Relaxed structures: I4/mcm Mo5Si3(110) on I4/mmm ZrH2(112)

2 cells of Mo5Si3(110) on 4 of ZrH2(112), with [001] along [1-10]; the film is strained by +1.4% and −2.2% in the plane and +0.7% along its normal. The learned potential PET-MAD placed the film on the substrate, for up to three pairs of terminations. DFT then relaxed up to 6 Å on each side of the interface, with the rest of the substrate held and the rest of the film rigid, and the same atoms of each slab alone.

The interface (56 H, 40 Mo, 24 Si and 28 Zr atoms), relaxed in r2SCAN+rVV10:
148
Lattice="0 4.9611 0 -13.3201 0 0 0 0 38.4" pbc="T T F"
H -10.802 1.185 6.833
H -7.472 1.185 6.833
H -4.142 1.185 6.833
H -0.812 1.185 6.833
H -10.8 3.775 6.831
H -7.47 3.775 6.831
H -4.14 3.775 6.831
H -0.81 3.775 6.831
Zr -12.453 4.96 7.236
Zr -9.123 4.96 7.236
Zr -5.793 4.96 7.236
Zr -2.462 4.96 7.236
Zr -10.869 2.48 8.531
Zr -7.539 2.48 8.531
Zr -4.209 2.48 8.531
Zr -0.879 2.48 8.531
H -12.53 1.294 8.67
H -9.2 1.294 8.67
H -5.87 1.294 8.67
H -2.54 1.294 8.67
H -12.53 3.667 8.667
H -9.2 3.667 8.667
H -5.87 3.667 8.667
H -2.54 3.667 8.667
Zr -12.645 0 10.29
Zr -9.315 0 10.29
Zr -5.984 0 10.29
Zr -2.654 0 10.29
H -10.983 1.263 10.266
H -7.653 1.263 10.266
H -4.323 1.263 10.266
H -0.993 1.263 10.266
H -10.984 3.698 10.266
H -7.654 3.698 10.266
H -4.324 3.698 10.266
H -0.993 3.698 10.266
H -12.772 1.24 11.917
H -9.442 1.24 11.917
H -6.112 1.24 11.917
H -2.782 1.24 11.917
Zr -11.107 2.481 11.917
Zr -7.777 2.481 11.917
Zr -4.447 2.481 11.917
Zr -1.117 2.481 11.917
H -12.772 3.721 11.917
H -9.442 3.721 11.917
H -6.112 3.721 11.917
H -2.782 3.721 11.917
Zr -2.89 0.01 13.535
Zr -9.55 4.95 13.535
Zr -6.215 0 13.596
H -11.199 1.243 13.592
H -7.869 1.243 13.594
H -4.548 1.265 13.602
H -1.202 1.263 13.605
H -11.208 3.695 13.602
H -7.862 3.697 13.605
H -4.539 3.717 13.592
H -1.209 3.718 13.594
Zr -12.875 4.96 13.596
H -9.582 1.282 15.219
H -2.923 1.342 15.152
H -9.583 3.617 15.152
H -2.921 3.678 15.218
Zr -11.293 2.462 15.32
Zr -7.89 2.465 15.326
Zr -4.633 2.497 15.32
Zr -1.23 2.494 15.326
H -12.912 1.214 15.361
H -6.26 1.218 15.359
H -12.921 3.741 15.359
H -6.252 3.745 15.361
Zr -2.947 0.094 16.736
Zr -9.608 4.864 16.737
H -4.631 1.179 16.805
H -1.251 1.173 16.801
H -11.291 3.779 16.805
H -7.911 3.786 16.801
H -11.229 1.228 17.103
H -7.968 1.227 17.101
H -4.569 3.731 17.104
H -1.308 3.731 17.101
Zr -6.271 0 17.169
Zr -12.931 4.958 17.169
Mo -10.93 1.315 19.061
Mo -8.252 1.313 19.059
Si -2.926 1.253 19.13
Mo -4.271 3.644 19.062
Mo -1.591 3.646 19.059
Si -9.586 3.705 19.13
Mo -5.345 1.226 19.944
Mo -0.51 1.227 19.946
Mo -12.005 3.735 19.943
Mo -7.17 3.733 19.946
Mo -9.588 0.002 21.373
Si -11.807 1.242 21.368
Si -7.367 1.24 21.366
Mo -9.587 2.498 21.396
Mo -2.927 2.462 21.395
Si -5.147 3.719 21.369
Si -0.707 3.719 21.366
Mo -2.928 4.958 21.374
Mo -5.291 1.238 22.682
Mo -0.564 1.238 22.681
Mo -11.951 3.722 22.681
Mo -7.224 3.721 22.681
Si -2.927 1.221 23.635
Si -9.587 3.739 23.635
Mo -10.917 1.247 23.755
Mo -8.257 1.247 23.754
Mo -4.257 3.712 23.755
Mo -1.597 3.713 23.754
Si -12.918 0 24.759
Si -6.257 0.001 24.756
Si -12.917 2.481 24.756
Si -6.257 2.48 24.759
Mo -4.248 1.236 25.774
Mo -1.608 1.24 25.777
Mo -10.908 3.717 25.774
Mo -8.268 3.72 25.777
Si -9.587 1.238 25.901
Si -2.927 3.719 25.901
Mo -11.941 1.239 26.79
Mo -7.234 1.238 26.791
Mo -5.281 3.719 26.79
Mo -0.574 3.718 26.791
Mo -9.585 0.001 28.164
Si -5.177 1.243 28.177
Si -0.677 1.229 28.177
Mo -9.59 2.474 28.163
Mo -2.925 2.481 28.164
Si -11.837 3.724 28.177
Si -7.337 3.71 28.177
Mo -2.93 4.954 28.163
Mo -11.911 1.239 29.57
Mo -7.262 1.236 29.571
Mo -5.251 3.719 29.57
Mo -0.602 3.717 29.571
Mo -4.246 1.236 30.544
Mo -1.602 1.232 30.546
Mo -10.906 3.716 30.544
Mo -8.262 3.712 30.546
Si -9.586 1.235 30.564
Si -2.926 3.716 30.564
Si -12.918 2.479 31.59
Si -6.251 2.478 31.592
Si -12.911 4.959 31.592
Si -6.258 4.96 31.59

The strained slab of I4/mcm Mo5Si3(110) alone (40 Mo and 24 Si atoms), relaxed in r2SCAN+rVV10:
64
Lattice="0 4.9611 0 -13.3201 0 0 0 0 25.92" pbc="T T F"
Si -2.917 1.242 6.592
Si -9.578 3.722 6.592
Mo -10.807 1.242 6.815
Mo -8.35 1.242 6.816
Mo -4.145 3.723 6.815
Mo -1.688 3.723 6.816
Mo -5.273 1.243 7.673
Mo -0.561 1.242 7.673
Mo -11.934 3.723 7.673
Mo -7.222 3.723 7.674
Mo -2.917 0.02 9.037
Mo -9.578 2.501 9.037
Mo -2.918 2.464 9.037
Mo -9.578 4.945 9.037
Si -11.816 1.243 9.054
Si -7.339 1.242 9.054
Si -5.156 3.724 9.053
Si -0.679 3.722 9.054
Mo -5.275 1.243 10.388
Mo -0.56 1.242 10.389
Mo -11.935 3.724 10.389
Mo -7.22 3.723 10.389
Si -2.918 1.242 11.321
Si -9.578 3.723 11.321
Mo -10.905 1.242 11.44
Mo -8.251 1.242 11.439
Mo -4.245 3.722 11.439
Mo -1.591 3.723 11.439
Si -12.908 0.003 12.457
Si -6.247 0.003 12.454
Si -12.908 2.484 12.454
Si -6.248 2.483 12.457
Mo -4.239 1.239 13.473
Mo -1.599 1.243 13.475
Mo -10.899 3.719 13.473
Mo -8.259 3.723 13.475
Si -9.577 1.241 13.599
Si -2.917 3.721 13.599
Mo -11.932 1.242 14.489
Mo -7.224 1.241 14.49
Mo -5.272 3.722 14.489
Mo -0.565 3.721 14.49
Mo -9.576 0.003 15.862
Si -5.168 1.246 15.875
Si -0.668 1.232 15.875
Mo -9.581 2.477 15.862
Mo -2.916 2.484 15.862
Si -11.828 3.727 15.875
Si -7.328 3.712 15.875
Mo -2.921 4.957 15.862
Mo -11.901 1.242 17.268
Mo -7.253 1.239 17.269
Mo -5.241 3.722 17.268
Mo -0.593 3.72 17.269
Mo -4.237 1.239 18.242
Mo -1.593 1.235 18.244
Mo -10.897 3.719 18.242
Mo -8.253 3.715 18.244
Si -9.576 1.238 18.262
Si -2.916 3.719 18.262
Si -12.901 0 19.291
Si -6.248 0.002 19.288
Si -12.908 2.482 19.288
Si -6.241 2.481 19.291

The interface (56 H, 40 Mo, 24 Si and 28 Zr atoms), relaxed in r2SCAN+rVV10:
148
Lattice="0 4.9611 0 -13.3201 0 0 0 0 38.4" pbc="T T F"
H -10.802 1.185 6.681
H -7.472 1.185 6.681
H -4.142 1.185 6.681
H -0.812 1.185 6.681
H -10.8 3.775 6.679
H -7.47 3.775 6.679
H -4.14 3.775 6.679
H -0.81 3.775 6.679
Zr -12.453 4.96 7.083
Zr -9.123 4.96 7.083
Zr -5.793 4.96 7.083
Zr -2.462 4.96 7.083
Zr -10.869 2.48 8.378
Zr -7.539 2.48 8.378
Zr -4.209 2.48 8.378
Zr -0.879 2.48 8.378
H -12.53 1.294 8.517
H -9.2 1.294 8.517
H -5.87 1.294 8.517
H -2.54 1.294 8.517
H -12.53 3.667 8.515
H -9.2 3.667 8.515
H -5.87 3.667 8.515
H -2.54 3.667 8.515
Zr -12.645 0 10.137
Zr -9.315 0 10.137
Zr -5.984 0 10.137
Zr -2.654 0 10.137
H -10.983 1.263 10.114
H -7.653 1.263 10.114
H -4.323 1.263 10.114
H -0.993 1.263 10.114
H -10.984 3.698 10.114
H -7.654 3.698 10.114
H -4.324 3.698 10.114
H -0.993 3.698 10.114
H -12.772 1.24 11.765
H -9.442 1.24 11.765
H -6.112 1.24 11.765
H -2.782 1.24 11.765
Zr -11.107 2.481 11.765
Zr -7.777 2.481 11.765
Zr -4.447 2.481 11.765
Zr -1.117 2.481 11.765
H -12.772 3.721 11.765
H -9.442 3.721 11.765
H -6.112 3.721 11.765
H -2.782 3.721 11.765
Zr -9.53 0.004 13.302
Zr -6.11 0.009 13.427
H -11.226 1.212 13.374
H -7.802 1.229 13.382
H -11.219 3.751 13.369
H -7.8 3.752 13.374
Zr -12.943 4.957 13.413
Zr -2.859 0 13.517
H -4.474 1.303 13.537
H -1.228 1.286 13.53
H -4.48 3.677 13.531
H -1.23 3.659 13.539
H -9.543 1.411 14.86
H -9.54 3.579 14.871
Zr -11.299 2.485 15.023
Zr -7.795 2.497 15.034
H -12.944 1.24 15.142
H -6.141 1.261 15.117
H -12.926 3.725 15.133
H -6.123 3.719 15.132
H -2.844 1.157 15.296
Zr -1.265 2.487 15.346
H -2.896 3.798 15.287
Zr -4.476 2.477 15.358
Zr -9.508 0.008 16.261
H -11.133 1.238 16.594
H -7.936 1.25 16.623
H -11.102 3.733 16.619
H -4.582 1.06 16.741
H -7.92 3.715 16.709
Zr -12.743 0 16.825
Zr -6.309 0.026 16.779
H -1.167 3.893 16.752
Zr -2.909 4.928 17.202
H -1.085 1.146 17.251
H -4.739 3.777 17.261
Si -3 2.45 18.284
Si -9.802 4.842 18.72
Mo -0.969 1.189 19.247
Mo -5.081 3.694 19.238
Si -6.411 1.236 19.314
Si -13.002 3.657 19.324
Mo -7.693 3.715 19.365
Mo -11.723 1.201 19.472
Mo -4.03 1.152 20.194
Mo -2.037 3.723 20.226
Mo -8.72 1.29 20.419
Mo -10.721 3.568 20.508
Si -1.978 1.218 21.623
Si -4.109 3.655 21.62
Mo -6.338 4.925 21.64
Mo -13.069 2.441 21.702
Mo -6.338 2.427 21.672
Si -8.562 3.7 21.716
Mo -13.068 4.904 21.672
Si -10.819 1.148 21.76
Mo -4.002 1.192 23.037
Mo -2.088 3.675 23.048
Mo -8.711 1.194 23.07
Mo -10.674 3.665 23.094
Si -6.351 1.186 23.944
Si -13.051 3.681 23.959
Mo -11.712 1.189 24.09
Mo -1.036 1.194 24.089
Mo -7.696 3.675 24.089
Mo -5.052 3.67 24.09
Si -9.705 2.434 25.108
Si -3.044 2.435 25.105
Si -9.704 4.915 25.105
Si -3.045 4.915 25.108
Mo -7.696 1.19 26.124
Mo -5.055 1.194 26.126
Mo -11.716 3.674 26.126
Mo -1.036 3.67 26.124
Si -13.034 1.192 26.25
Si -6.374 3.672 26.25
Mo -10.68 1.194 27.149
Mo -2.07 1.191 27.147
Mo -8.73 3.671 27.147
Mo -4.02 3.675 27.149
Si -8.621 1.224 28.507
Si -4.126 1.161 28.506
Mo -13.03 2.417 28.523
Mo -6.382 2.446 28.52
Si -10.786 3.642 28.506
Si -1.961 3.705 28.507
Mo -13.042 4.927 28.52
Mo -6.369 4.897 28.523
Mo -10.693 1.086 29.916
Mo -2.056 1.298 29.919
Mo -4.033 3.567 29.916
Mo -8.716 3.779 29.919
Mo -7.697 1.205 30.825
Mo -5.046 1.168 30.824
Mo -11.706 3.649 30.824
Mo -1.037 3.686 30.825
Si -13.033 1.183 30.903
Si -6.372 3.663 30.903
Si -9.701 2.427 31.786
Si -3.041 4.907 31.786

The strained slab of I4/mcm Mo5Si3(110) alone (40 Mo and 24 Si atoms), relaxed in r2SCAN+rVV10:
64
Lattice="0 4.9611 0 -13.3201 0 0 0 0 26.88" pbc="T T F"
Si -2.997 2.444 6.734
Si -9.657 4.925 6.734
Si -6.327 1.204 7.601
Si -12.987 3.684 7.601
Mo -11.627 1.196 7.766
Mo -1.027 1.212 7.766
Mo -7.687 3.692 7.767
Mo -4.967 3.676 7.766
Mo -3.956 1.098 8.628
Mo -8.698 1.309 8.628
Mo -10.616 3.579 8.628
Mo -2.038 3.79 8.628
Mo -6.32 2.422 10.005
Mo -12.994 2.467 10.005
Mo -12.98 4.902 10.005
Mo -6.334 4.947 10.005
Si -10.756 1.173 10.053
Si -1.898 1.235 10.053
Si -8.558 3.716 10.053
Si -4.096 3.654 10.053
Mo -8.674 1.209 11.374
Mo -3.98 1.199 11.374
Mo -10.64 3.679 11.374
Mo -2.014 3.69 11.374
Si -6.327 1.204 12.297
Si -12.987 3.684 12.297
Mo -11.665 1.201 12.42
Mo -0.989 1.206 12.42
Mo -7.649 3.687 12.42
Mo -5.005 3.682 12.42
Si -9.658 2.446 13.439
Si -2.997 2.446 13.436
Si -9.658 4.927 13.436
Si -2.998 4.926 13.439
Mo -7.649 1.202 14.454
Mo -5.008 1.205 14.457
Mo -11.669 3.686 14.457
Mo -0.989 3.682 14.454
Si -12.987 1.204 14.581
Si -6.327 3.684 14.581
Mo -10.633 1.206 15.479
Mo -2.023 1.202 15.477
Mo -8.683 3.683 15.477
Mo -3.973 3.686 15.479
Si -8.575 1.236 16.837
Si -4.079 1.173 16.836
Si -10.739 3.653 16.836
Si -1.915 3.717 16.837
Mo -12.983 2.428 16.854
Mo -6.335 2.458 16.851
Mo -12.995 4.939 16.851
Mo -6.323 4.909 16.854
Mo -10.646 1.098 18.247
Mo -2.009 1.31 18.249
Mo -3.986 3.579 18.247
Mo -8.669 3.79 18.249
Si -12.986 1.194 19.234
Mo -7.65 1.217 19.156
Mo -4.999 1.18 19.154
Mo -11.659 3.66 19.154
Si -6.325 3.675 19.234
Mo -0.99 3.698 19.156
Si -9.654 2.438 20.116
Si -2.994 4.919 20.116

The interface (56 H, 40 Mo, 24 Si and 28 Zr atoms), relaxed in r2SCAN+rVV10:
148
Lattice="0 4.9611 0 -13.3201 0 0 0 0 38.4" pbc="T T F"
H -10.802 1.185 6.898
H -7.472 1.185 6.898
H -4.142 1.185 6.898
H -0.812 1.185 6.898
H -10.8 3.775 6.896
H -7.47 3.775 6.896
H -4.14 3.775 6.896
H -0.81 3.775 6.896
Zr -12.453 4.96 7.301
Zr -9.123 4.96 7.301
Zr -5.793 4.96 7.301
Zr -2.462 4.96 7.301
Zr -10.869 2.48 8.596
Zr -7.539 2.48 8.596
Zr -4.209 2.48 8.596
Zr -0.879 2.48 8.596
H -12.53 1.294 8.735
H -9.2 1.294 8.735
H -5.87 1.294 8.735
H -2.54 1.294 8.735
H -12.53 3.667 8.732
H -9.2 3.667 8.732
H -5.87 3.667 8.732
H -2.54 3.667 8.732
H -10.983 1.263 10.331
H -7.653 1.263 10.331
H -4.323 1.263 10.331
H -0.993 1.263 10.331
H -10.984 3.698 10.332
H -7.654 3.698 10.332
H -4.324 3.698 10.332
H -0.993 3.698 10.332
Zr -12.645 0 10.355
Zr -9.315 0 10.355
Zr -5.984 0 10.355
Zr -2.654 0 10.355
H -12.772 1.24 11.982
H -9.442 1.24 11.982
H -6.112 1.24 11.982
H -2.782 1.24 11.982
Zr -11.107 2.481 11.982
Zr -7.777 2.481 11.982
Zr -4.447 2.481 11.982
Zr -1.117 2.481 11.982
H -12.772 3.721 11.982
H -9.442 3.721 11.982
H -6.112 3.721 11.982
H -2.782 3.721 11.982
Zr -9.53 0 13.609
Zr -6.179 0 13.641
H -11.193 1.216 13.638
H -11.193 3.744 13.639
Zr -12.898 4.96 13.649
Zr -2.843 0 13.659
H -7.839 1.239 13.656
H -4.501 1.233 13.664
H -1.197 1.262 13.703
H -7.839 3.721 13.657
H -4.501 3.727 13.664
H -1.197 3.698 13.703
H -6.181 1.247 15.342
H -9.544 1.273 15.28
Zr -11.26 2.48 15.304
H -9.545 3.686 15.28
H -6.182 3.713 15.342
H -12.891 1.209 15.386
H -2.848 1.212 15.395
Zr -7.858 2.479 15.379
Zr -4.508 2.48 15.357
H -2.848 3.747 15.395
H -12.891 3.75 15.386
Zr -1.21 2.479 15.469
H -11.247 1.158 16.794
H -11.246 3.798 16.796
H -4.485 1.165 16.878
H -4.485 3.793 16.88
Zr -9.579 4.959 16.941
H -7.87 1.217 16.964
H -1.163 1.22 17.044
H -7.87 3.74 16.964
H -1.163 3.738 17.044
Zr -6.162 4.959 17.071
Zr -2.778 4.96 17.226
Zr -12.847 4.959 17.311
Si -10.969 1.239 18.993
Si -4.443 1.227 19.017
Si -10.969 3.717 18.993
Si -4.443 3.729 19.016
Si -1.045 4.958 19.813
Mo -13.045 2.477 19.941
Mo -2.348 2.478 19.909
Si -7.678 2.478 20.011
Mo -8.958 4.959 19.971
Mo -6.407 4.958 20.05
Mo -9.994 2.478 21.03
Mo -12.015 4.958 20.961
Mo -3.35 4.958 20.974
Mo -5.364 2.478 21.056
Mo -1.013 1.213 22.287
Si -12.112 2.478 22.331
Si -3.225 2.478 22.325
Mo -1.013 3.743 22.288
Si -9.921 4.958 22.343
Mo -7.678 1.251 22.378
Mo -7.679 3.705 22.378
Si -5.427 4.958 22.376
Mo -10.039 2.479 23.727
Mo -5.309 2.477 23.727
Mo -11.987 4.957 23.717
Mo -3.359 4.96 23.723
Si -7.678 2.478 24.619
Si -1.018 4.958 24.619
Mo -13.015 2.474 24.744
Mo -2.338 2.48 24.744
Mo -8.998 4.96 24.744
Mo -6.355 4.955 24.744
Si -11.007 1.24 25.76
Si -4.348 1.239 25.763
Si -11.008 3.719 25.763
Si -4.347 3.72 25.76
Mo -8.999 2.479 26.779
Mo -6.355 2.478 26.779
Mo -13.015 4.958 26.779
Mo -2.339 4.96 26.779
Si -1.017 2.479 26.872
Si -7.677 4.96 26.872
Mo -11.984 2.477 27.809
Mo -3.369 2.48 27.807
Mo -10.029 4.96 27.807
Mo -5.324 4.957 27.809
Si -5.429 2.477 29.149
Si -12.089 4.957 29.149
Mo -7.678 1.217 29.171
Mo -1.018 1.258 29.169
Si -9.925 2.479 29.151
Mo -7.678 3.739 29.169
Mo -1.018 3.698 29.171
Si -3.265 4.96 29.151
Mo -12.005 2.474 30.531
Mo -3.347 2.479 30.531
Mo -10.007 4.96 30.531
Mo -5.345 4.955 30.531
Mo -8.897 2.473 31.382
Mo -6.449 2.474 31.379
Mo -13.11 4.955 31.379
Mo -2.237 4.953 31.382
Si -1.014 2.469 31.587
Si -7.675 4.949 31.587

The strained slab of I4/mcm Mo5Si3(110) alone (40 Mo and 24 Si atoms), relaxed in r2SCAN+rVV10:
64
Lattice="0 4.9611 0 -13.3201 0 0 0 0 25.92" pbc="T T F"
Si -10.963 1.237 6.702
Si -4.303 1.238 6.703
Si -10.963 3.718 6.703
Si -4.303 3.717 6.702
Si -7.633 2.477 7.62
Si -0.972 4.957 7.62
Mo -12.974 2.477 7.709
Mo -2.291 2.477 7.709
Mo -8.951 4.958 7.709
Mo -6.314 4.958 7.709
Mo -9.951 2.478 8.715
Mo -5.314 2.477 8.716
Mo -11.974 4.958 8.716
Mo -3.291 4.958 8.715
Mo -0.972 1.215 10.035
Mo -7.633 1.259 10.035
Mo -7.633 3.696 10.034
Mo -0.973 3.739 10.035
Si -12.065 2.478 10.053
Si -3.2 2.477 10.054
Si -9.86 4.958 10.054
Si -5.405 4.958 10.053
Mo -9.996 2.479 11.425
Mo -5.27 2.476 11.425
Mo -11.93 4.957 11.425
Mo -3.336 4.959 11.425
Si -7.633 2.478 12.323
Si -0.973 4.958 12.323
Mo -12.97 2.474 12.449
Mo -2.294 2.479 12.448
Mo -8.954 4.96 12.448
Mo -6.31 4.955 12.449
Si -10.963 1.239 13.464
Si -4.303 1.238 13.467
Si -10.964 3.719 13.467
Si -4.303 3.72 13.464
Mo -8.955 2.479 14.484
Mo -6.311 2.477 14.483
Mo -12.971 4.958 14.483
Mo -2.295 4.959 14.484
Si -0.972 2.479 14.577
Si -7.633 4.96 14.577
Mo -11.94 2.477 15.513
Mo -3.325 2.479 15.512
Mo -9.985 4.96 15.512
Mo -5.279 4.957 15.513
Mo -7.634 1.217 16.876
Mo -0.974 1.258 16.874
Si -9.881 2.479 16.856
Si -5.384 2.476 16.854
Mo -7.634 3.739 16.874
Mo -0.974 3.698 16.876
Si -12.044 4.957 16.854
Si -3.221 4.96 16.856
Mo -11.961 2.474 18.236
Mo -3.303 2.479 18.236
Mo -9.963 4.959 18.236
Mo -5.301 4.955 18.236
Mo -8.853 2.472 19.086
Mo -6.405 2.474 19.084
Mo -13.065 4.954 19.084
Mo -2.193 4.953 19.086
Si -0.97 2.468 19.291
Si -7.63 4.949 19.291
